Relaxed surfaces of Zr2Os3Ga (P63/mmc)

Miller indices refer to the conventional cell with roughly a = 5.3 Å, c = 8.2 Å. A slab's termination, or an adsorbate's site, needn't be the most stable one. Unless it was free, the lattice is the bulk crystal's, which may come from another functional.

A (0001) slab (8 Ga, 24 Os and 16 Zr atoms), relaxed in RPBE:
48
Lattice="5.3625 0 0 0 9.2881 0 0 0 31.5266" pbc="T T F"
Ga 0 0.024 7.438
Zr 2.681 1.426 8.232
Zr 0 6.197 8.271
Os 0 1.693 9.491
Os 1.344 3.862 9.497
Os 4.018 3.862 9.497
Os 2.681 6.18 9.522
Os 1.397 8.419 9.503
Os 3.965 8.419 9.503
Zr 2.681 1.486 11.178
Zr 0 6.206 11.235
Ga 0 0.028 11.515
Ga 2.681 4.592 11.617
Zr 0 3.093 12.135
Zr 2.681 7.704 12.142
Os 1.403 0.751 13.629
Os 3.959 0.751 13.629
Os 0 7.694 13.634
Os 1.359 5.439 13.721
Os 4.003 5.439 13.721
Os 2.681 3.055 13.758
Zr 0 3.065 15.215
Zr 2.681 7.755 15.283
Ga 0 0.004 15.698
Ga 2.681 4.64 15.828
Zr 0 6.177 16.244
Zr 2.681 1.579 16.312
Os 0 1.589 17.769
Os 1.322 8.494 17.806
Os 4.04 8.494 17.806
Os 1.278 3.893 17.897
Os 4.084 3.893 17.897
Os 2.681 6.238 17.892
Zr 2.681 1.551 19.392
Zr 0 6.228 19.385
Ga 0 0.052 19.909
Ga 2.681 4.616 20.012
Zr 0 3.158 20.349
Zr 2.681 7.726 20.291
Os 1.337 0.782 22.029
Os 4.025 0.782 22.029
Os 2.681 2.951 22.035
Os 1.284 5.513 22.024
Os 4.078 5.513 22.024
Os 0 7.752 22.005
Zr 0 3.218 23.295
Zr 2.681 7.735 23.255
Ga 2.681 4.62 24.089

A (0001) slab with N added as an adsorbate (16 Ga, 1 N, 48 Os and 32 Zr atoms), relaxed in RPBE with the first 50 atoms held:
97
Lattice="5.3625 9.2881 0 -5.3625 9.2881 0 0 0 31.5266" pbc="T T F"
Ga 0 0.024 6.188
Ga 0 9.312 6.188
Zr 0 6.197 7.021
Zr -2.681 10.714 6.982
Zr 2.681 10.714 6.982
Zr 0 15.485 7.021
Os 0 1.693 8.241
Os -1.344 3.862 8.247
Os 1.344 3.862 8.247
Os 0 10.981 8.241
Os -1.344 13.151 8.247
Os 1.344 13.151 8.247
Os -2.681 6.18 8.272
Os 2.681 6.18 8.272
Os -3.965 8.419 8.253
Os -1.397 8.419 8.253
Os 1.397 8.419 8.253
Os 3.965 8.419 8.253
Zr -2.681 10.774 9.928
Zr 2.681 10.774 9.928
Zr 0 6.206 9.985
Zr 0 15.494 9.985
Ga 0 0.028 10.265
Ga 0 9.316 10.265
Ga -2.681 13.88 10.367
Ga 2.681 13.88 10.367
Zr 0 3.093 10.885
Zr -2.681 7.704 10.892
Zr 2.681 7.704 10.892
Zr 0 12.381 10.885
Os 0 7.694 12.384
Os -3.959 10.039 12.379
Os -1.403 10.039 12.379
Os 1.403 10.039 12.379
Os 3.959 10.039 12.379
Os 0 16.982 12.384
Os -1.359 5.439 12.471
Os 1.359 5.439 12.471
Os -2.681 12.343 12.508
Os 2.681 12.343 12.508
Os -1.359 14.727 12.471
Os 1.359 14.727 12.471
Zr 0 3.065 13.965
Zr -2.681 7.755 14.033
Zr 2.681 7.755 14.033
Zr 0 12.353 13.965
Ga 0 0.004 14.448
Ga 0 9.292 14.448
Ga -2.681 13.928 14.578
Ga 2.681 13.928 14.578
Zr 0 6.177 15.003
Zr 0 15.463 14.993
Zr -2.684 10.866 15.057
Zr 2.684 10.866 15.057
Os 0 10.872 16.534
Os 0 1.565 16.559
Os -1.27 3.879 16.626
Os 1.27 3.879 16.626
Os -2.678 6.246 16.627
Os 2.678 6.246 16.627
Os -4.048 8.48 16.585
Os -1.328 8.493 16.553
Os 1.328 8.493 16.553
Os 4.048 8.48 16.585
Os -1.277 13.168 16.631
Os 1.277 13.168 16.631
Zr -2.675 10.827 18.121
Zr 2.675 10.827 18.121
Zr 0 15.492 18.129
Zr 0 6.225 18.156
Ga 0 0.038 18.734
Ga 0 9.314 18.663
Ga -2.688 13.917 18.724
Ga 2.688 13.917 18.724
Zr 0 3.095 19.107
Zr -2.729 7.756 19.082
Zr 2.729 7.756 19.082
Zr 0 12.413 19.11
Os -1.284 5.467 20.761
Os 1.284 5.467 20.761
Os 0 7.759 20.764
Os -1.352 10.035 20.78
Os 1.352 10.035 20.78
Os -3.924 10.066 20.801
Os 3.924 10.066 20.801
Os -2.691 12.276 20.76
Os 2.691 12.276 20.76
Os -1.286 14.746 20.768
Os 1.286 14.746 20.768
Os 0 16.962 20.784
N 0 0.018 21.981
Zr 0 3.205 22.05
Zr -2.602 7.563 22.037
Zr 2.602 7.563 22.037
Zr 0 12.415 22.039
Ga -2.696 13.886 22.858
Ga 2.696 13.886 22.858

A (0001) slab with N added as an adsorbate (16 Ga, 1 N, 48 Os and 32 Zr atoms), relaxed in RPBE with the first 50 atoms held:
97
Lattice="5.3625 9.2881 0 -5.3625 9.2881 0 0 0 31.5266" pbc="T T F"
Ga 0 0.024 6.188
Ga 0 9.312 6.188
Zr 0 6.197 7.021
Zr -2.681 10.714 6.982
Zr 2.681 10.714 6.982
Zr 0 15.485 7.021
Os 0 1.693 8.241
Os -1.344 3.862 8.247
Os 1.344 3.862 8.247
Os 0 10.981 8.241
Os -1.344 13.151 8.247
Os 1.344 13.151 8.247
Os -2.681 6.18 8.272
Os 2.681 6.18 8.272
Os -3.965 8.419 8.253
Os -1.397 8.419 8.253
Os 1.397 8.419 8.253
Os 3.965 8.419 8.253
Zr -2.681 10.774 9.928
Zr 2.681 10.774 9.928
Zr 0 6.206 9.985
Zr 0 15.494 9.985
Ga 0 0.028 10.265
Ga 0 9.316 10.265
Ga -2.681 13.88 10.367
Ga 2.681 13.88 10.367
Zr 0 3.093 10.885
Zr -2.681 7.704 10.892
Zr 2.681 7.704 10.892
Zr 0 12.381 10.885
Os 0 7.694 12.384
Os -3.959 10.039 12.379
Os -1.403 10.039 12.379
Os 1.403 10.039 12.379
Os 3.959 10.039 12.379
Os 0 16.982 12.384
Os -1.359 5.439 12.471
Os 1.359 5.439 12.471
Os -2.681 12.343 12.508
Os 2.681 12.343 12.508
Os -1.359 14.727 12.471
Os 1.359 14.727 12.471
Zr 0 3.065 13.965
Zr -2.681 7.755 14.033
Zr 2.681 7.755 14.033
Zr 0 12.353 13.965
Ga 0 0.004 14.448
Ga 0 9.292 14.448
Ga -2.681 13.928 14.578
Ga 2.681 13.928 14.578
Zr 0.001 6.172 14.997
Zr 2.681 10.863 15.043
Zr -0.001 15.461 14.997
Zr -2.681 10.864 15.069
Os -0.051 1.629 16.492
Os -4.039 8.508 16.549
Os -1.323 8.508 16.549
Os 1.335 8.485 16.529
Os 4.028 8.485 16.529
Os 0.051 10.917 16.492
Os -1.281 3.927 16.662
Os 1.285 3.871 16.676
Os 2.681 6.218 16.656
Os -2.681 6.277 16.66
Os -1.285 13.16 16.676
Os 1.281 13.215 16.662
Zr 0.012 6.218 18.133
Zr 2.681 10.88 18.118
Zr -0.012 15.506 18.133
Zr -2.681 10.778 18.156
Ga 0.038 9.334 18.608
Ga 5.324 9.334 18.608
Ga -2.681 13.865 18.791
Ga 2.681 13.921 18.792
Zr 2.681 7.736 19.025
Zr -2.681 7.702 19.063
Zr 0.052 3.142 19.153
Zr -0.052 12.43 19.153
Os 0.002 7.819 20.732
Os -4.118 10.156 20.707
Os -1.245 10.156 20.707
Os 1.343 10.208 20.706
Os 4.02 10.208 20.706
Os -0.002 17.107 20.732
Os 1.282 5.515 20.757
Os -1.294 5.661 20.778
Os -1.282 14.803 20.757
Os 1.294 14.949 20.778
Os 2.681 12.344 20.863
Os -2.681 12.38 21.094
Zr 2.681 7.811 21.953
Zr -2.681 8.136 22.024
N -2.681 10.504 22.049
Zr -0.114 3.432 22.106
Zr 0.114 12.72 22.106
Ga -2.681 4.851 22.879
Ga 2.681 4.923 22.937

A (0001) slab with N added as an adsorbate (16 Ga, 1 N, 48 Os and 32 Zr atoms), relaxed in RPBE with the first 50 atoms held:
97
Lattice="5.3625 9.2881 0 -5.3625 9.2881 0 0 0 31.5266" pbc="T T F"
Ga 0 0.024 6.188
Ga 0 9.312 6.188
Zr 0 6.197 7.021
Zr -2.681 10.714 6.982
Zr 2.681 10.714 6.982
Zr 0 15.485 7.021
Os 0 1.693 8.241
Os -1.344 3.862 8.247
Os 1.344 3.862 8.247
Os 0 10.981 8.241
Os -1.344 13.151 8.247
Os 1.344 13.151 8.247
Os -2.681 6.18 8.272
Os 2.681 6.18 8.272
Os -3.965 8.419 8.253
Os -1.397 8.419 8.253
Os 1.397 8.419 8.253
Os 3.965 8.419 8.253
Zr -2.681 10.774 9.928
Zr 2.681 10.774 9.928
Zr 0 6.206 9.985
Zr 0 15.494 9.985
Ga 0 0.028 10.265
Ga 0 9.316 10.265
Ga -2.681 13.88 10.367
Ga 2.681 13.88 10.367
Zr 0 3.093 10.885
Zr -2.681 7.704 10.892
Zr 2.681 7.704 10.892
Zr 0 12.381 10.885
Os 0 7.694 12.384
Os -3.959 10.039 12.379
Os -1.403 10.039 12.379
Os 1.403 10.039 12.379
Os 3.959 10.039 12.379
Os 0 16.982 12.384
Os -1.359 5.439 12.471
Os 1.359 5.439 12.471
Os -2.681 12.343 12.508
Os 2.681 12.343 12.508
Os -1.359 14.727 12.471
Os 1.359 14.727 12.471
Zr 0 3.065 13.965
Zr -2.681 7.755 14.033
Zr 2.681 7.755 14.033
Zr 0 12.353 13.965
Ga 0 0.004 14.448
Ga 0 9.292 14.448
Ga -2.681 13.928 14.578
Ga 2.681 13.928 14.578
Zr -0.008 6.186 15.002
Zr -2.674 10.866 15.047
Zr -0.005 15.462 14.987
Zr 2.691 10.861 15.063
Os 0.047 1.598 16.511
Os -4.033 8.462 16.549
Os 4.026 8.487 16.54
Os -1.289 3.867 16.636
Os 1.256 3.916 16.625
Os -2.685 6.251 16.625
Os 2.671 6.26 16.612
Os -1.336 8.529 16.605
Os 1.304 8.506 16.597
Os 0.051 10.86 16.57
Os -1.278 13.153 16.619
Os 1.268 13.178 16.635
Zr -0.038 6.231 18.139
Zr -2.687 10.845 18.099
Zr 2.671 10.805 18.142
Zr -0.001 15.501 18.127
Ga -0.01 0.042 18.632
Ga -2.675 4.636 18.742
Ga -2.659 13.94 18.709
Ga -0.059 9.291 18.797
Zr 0.023 3.151 19.127
Zr 2.648 7.729 19.072
Zr -2.711 7.756 19.12
Zr 0.007 12.37 19.131
Os 1.511 10.229 20.638
Os 1.203 5.359 20.728
Os -1.322 5.691 20.72
Os -3.952 10.146 20.713
Os 1.2 14.659 20.741
Os -1.357 14.97 20.729
Os 4.066 10.028 20.767
Os 2.93 12.347 20.813
Os -2.498 12.358 20.767
Os 0.135 17.085 20.751
Os -1.44 10.035 20.893
Os 0.197 7.799 20.955
Zr 2.755 7.663 22.048
Zr 0.023 12.54 22.036
Zr 0.052 3.193 22.053
Zr -2.67 7.601 22.153
N -0.9 8.786 22.261
Ga -2.64 4.682 22.823
Ga -2.642 13.993 22.827

A (0001) slab with O added as an adsorbate (16 Ga, 1 O, 48 Os and 32 Zr atoms), relaxed in RPBE with the first 50 atoms held:
97
Lattice="5.3625 9.2881 0 -5.3625 9.2881 0 0 0 31.5266" pbc="T T F"
Ga 0 0.024 6.188
Ga 0 9.312 6.188
Zr 0 6.197 7.021
Zr -2.681 10.714 6.982
Zr 2.681 10.714 6.982
Zr 0 15.485 7.021
Os 0 1.693 8.241
Os -1.344 3.862 8.247
Os 1.344 3.862 8.247
Os 0 10.981 8.241
Os -1.344 13.151 8.247
Os 1.344 13.151 8.247
Os -2.681 6.18 8.272
Os 2.681 6.18 8.272
Os -3.965 8.419 8.253
Os -1.397 8.419 8.253
Os 1.397 8.419 8.253
Os 3.965 8.419 8.253
Zr -2.681 10.774 9.928
Zr 2.681 10.774 9.928
Zr 0 6.206 9.985
Zr 0 15.494 9.985
Ga 0 0.028 10.265
Ga 0 9.316 10.265
Ga -2.681 13.88 10.367
Ga 2.681 13.88 10.367
Zr 0 3.093 10.885
Zr -2.681 7.704 10.892
Zr 2.681 7.704 10.892
Zr 0 12.381 10.885
Os 0 7.694 12.384
Os -3.959 10.039 12.379
Os -1.403 10.039 12.379
Os 1.403 10.039 12.379
Os 3.959 10.039 12.379
Os 0 16.982 12.384
Os -1.359 5.439 12.471
Os 1.359 5.439 12.471
Os -2.681 12.343 12.508
Os 2.681 12.343 12.508
Os -1.359 14.727 12.471
Os 1.359 14.727 12.471
Zr 0 3.065 13.965
Zr -2.681 7.755 14.033
Zr 2.681 7.755 14.033
Zr 0 12.353 13.965
Ga 0 0.004 14.448
Ga 0 9.292 14.448
Ga -2.681 13.928 14.578
Ga 2.681 13.928 14.578
Zr 0 6.169 14.986
Zr -2.677 10.862 15.045
Zr 2.677 10.862 15.045
Zr 0 15.465 15.002
Os 0 10.971 16.402
Os 0 1.587 16.524
Os -1.304 3.867 16.63
Os 1.304 3.867 16.63
Os -3.996 8.533 16.589
Os -1.349 8.462 16.556
Os 1.349 8.462 16.556
Os 3.996 8.533 16.589
Os -2.653 6.27 16.651
Os 2.653 6.27 16.651
Os -1.301 13.179 16.667
Os 1.301 13.179 16.667
Zr 0 6.192 18.116
Zr -2.68 10.813 18.133
Zr 2.68 10.813 18.133
Zr 0 15.574 18.115
Ga 0 9.559 18.514
Ga 0 0.064 18.667
Ga -2.666 13.94 18.748
Ga 2.666 13.94 18.748
Zr 0 3.088 19.079
Zr 0 12.543 19.112
Zr -2.712 7.722 19.289
Zr 2.712 7.722 19.289
Os 0 7.903 20.444
Os -3.938 10.025 20.746
Os 3.938 10.025 20.746
Os -1.378 10.151 20.69
Os 1.378 10.151 20.69
Os -1.239 5.407 20.764
Os 1.239 5.407 20.764
Os -2.808 12.323 20.787
Os 2.808 12.323 20.787
Os -1.29 14.871 20.777
Os 1.29 14.871 20.777
Os 0 17.076 20.754
Zr 0 12.543 21.999
Zr 0 3.014 22.054
Zr -1.6 7.498 22.455
Zr 1.6 7.498 22.455
Ga -2.607 13.899 22.853
Ga 2.607 13.899 22.853
O 0 7.513 23.64

A (0001) slab with O added as an adsorbate (16 Ga, 1 O, 48 Os and 32 Zr atoms), relaxed in RPBE with the first 50 atoms held:
97
Lattice="5.3625 9.2881 0 -5.3625 9.2881 0 0 0 31.5266" pbc="T T F"
Ga 0 0.024 6.188
Ga 0 9.312 6.188
Zr 0 6.197 7.021
Zr -2.681 10.714 6.982
Zr 2.681 10.714 6.982
Zr 0 15.485 7.021
Os 0 1.693 8.241
Os -1.344 3.862 8.247
Os 1.344 3.862 8.247
Os 0 10.981 8.241
Os -1.344 13.151 8.247
Os 1.344 13.151 8.247
Os -2.681 6.18 8.272
Os 2.681 6.18 8.272
Os -3.965 8.419 8.253
Os -1.397 8.419 8.253
Os 1.397 8.419 8.253
Os 3.965 8.419 8.253
Zr -2.681 10.774 9.928
Zr 2.681 10.774 9.928
Zr 0 6.206 9.985
Zr 0 15.494 9.985
Ga 0 0.028 10.265
Ga 0 9.316 10.265
Ga -2.681 13.88 10.367
Ga 2.681 13.88 10.367
Zr 0 3.093 10.885
Zr -2.681 7.704 10.892
Zr 2.681 7.704 10.892
Zr 0 12.381 10.885
Os 0 7.694 12.384
Os -3.959 10.039 12.379
Os -1.403 10.039 12.379
Os 1.403 10.039 12.379
Os 3.959 10.039 12.379
Os 0 16.982 12.384
Os -1.359 5.439 12.471
Os 1.359 5.439 12.471
Os -2.681 12.343 12.508
Os 2.681 12.343 12.508
Os -1.359 14.727 12.471
Os 1.359 14.727 12.471
Zr 0 3.065 13.965
Zr -2.681 7.755 14.033
Zr 2.681 7.755 14.033
Zr 0 12.353 13.965
Ga 0 0.004 14.448
Ga 0 9.292 14.448
Ga -2.681 13.928 14.578
Ga 2.681 13.928 14.578
Zr 0 6.178 14.989
Zr -0.008 15.466 14.993
Zr -2.675 10.866 15.055
Zr 2.684 10.859 15.056
Os 0.035 1.603 16.538
Os -1.339 8.482 16.547
Os 4.023 8.503 16.538
Os 0.031 10.867 16.526
Os 1.251 3.917 16.647
Os -2.703 6.23 16.635
Os 2.675 6.239 16.644
Os -4.036 8.467 16.56
Os 1.32 8.492 16.562
Os -1.286 13.168 16.635
Os 1.265 13.171 16.641
Os -1.3 3.858 16.659
Zr -0.023 6.228 18.119
Zr -2.692 10.838 18.116
Zr 2.691 10.858 18.133
Zr -0.036 15.506 18.136
Ga 5.342 9.315 18.637
Ga -0.026 9.328 18.655
Ga -2.669 13.896 18.741
Ga 2.663 13.907 18.767
Zr -2.718 7.73 19.081
Zr 2.664 7.751 19.07
Zr 0.01 12.426 19.114
Zr -0.005 3.147 19.198
Os 1.25 5.511 20.745
Os 0.065 7.72 20.745
Os -4.029 10.133 20.733
Os 1.096 14.624 20.734
Os 0.179 17.032 20.733
Os -1.396 5.594 20.766
Os -1.378 10.016 20.77
Os 1.296 10.073 20.774
Os 4.072 10.089 20.758
Os 2.686 12.184 20.761
Os -2.612 12.262 20.753
Os -1.492 15.015 20.805
Zr -2.683 7.659 22.022
Zr 2.791 7.953 22.032
Zr -0.094 12.551 22.068
Zr 0.158 3.368 22.261
Ga 2.593 13.901 22.778
Ga -2.593 13.765 22.989
O 1.112 3.825 23.849

A (0001) slab with O added as an adsorbate (16 Ga, 1 O, 48 Os and 32 Zr atoms), relaxed in RPBE with the first 50 atoms held:
97
Lattice="5.3625 9.2881 0 -5.3625 9.2881 0 0 0 31.5266" pbc="T T F"
Ga 0 0.024 6.188
Ga 0 9.312 6.188
Zr 0 6.197 7.021
Zr -2.681 10.714 6.982
Zr 2.681 10.714 6.982
Zr 0 15.485 7.021
Os 0 1.693 8.241
Os -1.344 3.862 8.247
Os 1.344 3.862 8.247
Os 0 10.981 8.241
Os -1.344 13.151 8.247
Os 1.344 13.151 8.247
Os -2.681 6.18 8.272
Os 2.681 6.18 8.272
Os -3.965 8.419 8.253
Os -1.397 8.419 8.253
Os 1.397 8.419 8.253
Os 3.965 8.419 8.253
Zr -2.681 10.774 9.928
Zr 2.681 10.774 9.928
Zr 0 6.206 9.985
Zr 0 15.494 9.985
Ga 0 0.028 10.265
Ga 0 9.316 10.265
Ga -2.681 13.88 10.367
Ga 2.681 13.88 10.367
Zr 0 3.093 10.885
Zr -2.681 7.704 10.892
Zr 2.681 7.704 10.892
Zr 0 12.381 10.885
Os 0 7.694 12.384
Os -3.959 10.039 12.379
Os -1.403 10.039 12.379
Os 1.403 10.039 12.379
Os 3.959 10.039 12.379
Os 0 16.982 12.384
Os -1.359 5.439 12.471
Os 1.359 5.439 12.471
Os -2.681 12.343 12.508
Os 2.681 12.343 12.508
Os -1.359 14.727 12.471
Os 1.359 14.727 12.471
Zr 0 3.065 13.965
Zr -2.681 7.755 14.033
Zr 2.681 7.755 14.033
Zr 0 12.353 13.965
Ga 0 0.004 14.448
Ga 0 9.292 14.448
Ga -2.681 13.928 14.578
Ga 2.681 13.928 14.578
Zr 0 6.172 14.999
Zr 0 15.474 14.993
Zr -2.675 10.866 15.06
Zr 2.675 10.866 15.06
Os 0 1.619 16.544
Os -4.04 8.493 16.545
Os 4.04 8.493 16.545
Os 0 10.877 16.517
Os -2.695 6.251 16.625
Os 2.695 6.251 16.625
Os -1.314 8.491 16.568
Os 1.314 8.491 16.568
Os -1.271 13.188 16.64
Os 1.271 13.188 16.64
Os -1.275 3.875 16.653
Os 1.275 3.875 16.653
Zr 0 6.202 18.137
Zr -2.693 10.822 18.123
Zr 2.693 10.822 18.123
Zr 0 15.519 18.151
Ga 0 0.042 18.644
Ga -2.653 4.645 18.734
Ga 2.653 4.645 18.734
Ga 0 9.355 18.667
Zr -2.665 7.727 19.036
Zr 2.665 7.727 19.036
Zr 0 12.437 19.085
Zr 0 3.118 19.265
Os -3.913 10.067 20.703
Os 3.913 10.067 20.703
Os -1.263 14.845 20.702
Os 1.263 14.845 20.702
Os -1.279 5.542 20.77
Os 1.279 5.542 20.77
Os 0 7.796 20.777
Os -1.391 10.046 20.776
Os 1.391 10.046 20.776
Os -2.541 12.352 20.787
Os 2.541 12.352 20.787
Os 0 17.176 20.783
Zr -2.725 7.607 22.038
Zr 2.725 7.607 22.038
Zr 0 12.4 22.053
Zr 0 3.047 22.28
Ga -2.609 13.998 22.841
Ga 2.609 13.998 22.841
O 0 2.948 24.055

A (0001) slab (16 Ga, 48 Os and 32 Zr atoms), relaxed in RPBE with the first 50 atoms held:
96
Lattice="5.3625 9.2881 0 -5.3625 9.2881 0 0 0 31.5266" pbc="T T F"
Ga 0 0.024 6.188
Ga 0 9.312 6.188
Zr 0 6.197 7.021
Zr -2.681 10.714 6.982
Zr 2.681 10.714 6.982
Zr 0 15.485 7.021
Os 0 1.693 8.241
Os -1.344 3.862 8.247
Os 1.344 3.862 8.247
Os 0 10.981 8.241
Os -1.344 13.151 8.247
Os 1.344 13.151 8.247
Os -2.681 6.18 8.272
Os 2.681 6.18 8.272
Os -3.965 8.419 8.253
Os -1.397 8.419 8.253
Os 1.397 8.419 8.253
Os 3.965 8.419 8.253
Zr -2.681 10.774 9.928
Zr 2.681 10.774 9.928
Zr 0 6.206 9.985
Zr 0 15.494 9.985
Ga 0 0.028 10.265
Ga 0 9.316 10.265
Ga -2.681 13.88 10.367
Ga 2.681 13.88 10.367
Zr 0 3.093 10.885
Zr -2.681 7.704 10.892
Zr 2.681 7.704 10.892
Zr 0 12.381 10.885
Os 0 7.694 12.384
Os -3.959 10.039 12.379
Os -1.403 10.039 12.379
Os 1.403 10.039 12.379
Os 3.959 10.039 12.379
Os 0 16.982 12.384
Os -1.359 5.439 12.471
Os 1.359 5.439 12.471
Os -2.681 12.343 12.508
Os 2.681 12.343 12.508
Os -1.359 14.727 12.471
Os 1.359 14.727 12.471
Zr 0 3.065 13.965
Zr -2.681 7.755 14.033
Zr 2.681 7.755 14.033
Zr 0 12.353 13.965
Ga 0 0.004 14.448
Ga 0 9.292 14.448
Ga -2.681 13.928 14.578
Ga 2.681 13.928 14.578
Zr 0 6.184 14.995
Zr 0 15.458 14.998
Zr -2.685 10.866 15.063
Zr 2.685 10.866 15.063
Os 0 1.583 16.515
Os 0 10.876 16.542
Os -1.272 3.898 16.646
Os 1.272 3.898 16.646
Os -2.67 6.237 16.638
Os 2.67 6.237 16.638
Os -4.047 8.481 16.566
Os -1.325 8.501 16.555
Os 1.325 8.501 16.555
Os 4.047 8.481 16.566
Os -1.283 13.17 16.639
Os 1.283 13.17 16.639
Zr 0 6.234 18.141
Zr -2.688 10.827 18.135
Zr 2.688 10.827 18.135
Zr 0 15.492 18.133
Ga 0 0.063 18.667
Ga 0 9.319 18.667
Ga -2.667 13.911 18.757
Ga 2.667 13.911 18.757
Zr -2.696 7.723 19.043
Zr 2.696 7.723 19.043
Zr 0 3.157 19.089
Zr 0 12.398 19.114
Os -1.267 5.506 20.764
Os 1.267 5.506 20.764
Os 0 7.801 20.775
Os -3.959 9.993 20.774
Os 3.959 9.993 20.774
Os -1.343 10.115 20.777
Os 1.343 10.115 20.777
Os -2.766 12.267 20.784
Os 2.766 12.267 20.784
Os -1.285 14.809 20.773
Os 1.285 14.809 20.773
Os 0 17.044 20.76
Zr 0 3.089 22.034
Zr -2.612 7.651 22.024
Zr 2.612 7.651 22.024
Zr 0 12.514 22.038
Ga -2.671 4.626 22.839
Ga 2.671 4.626 22.839
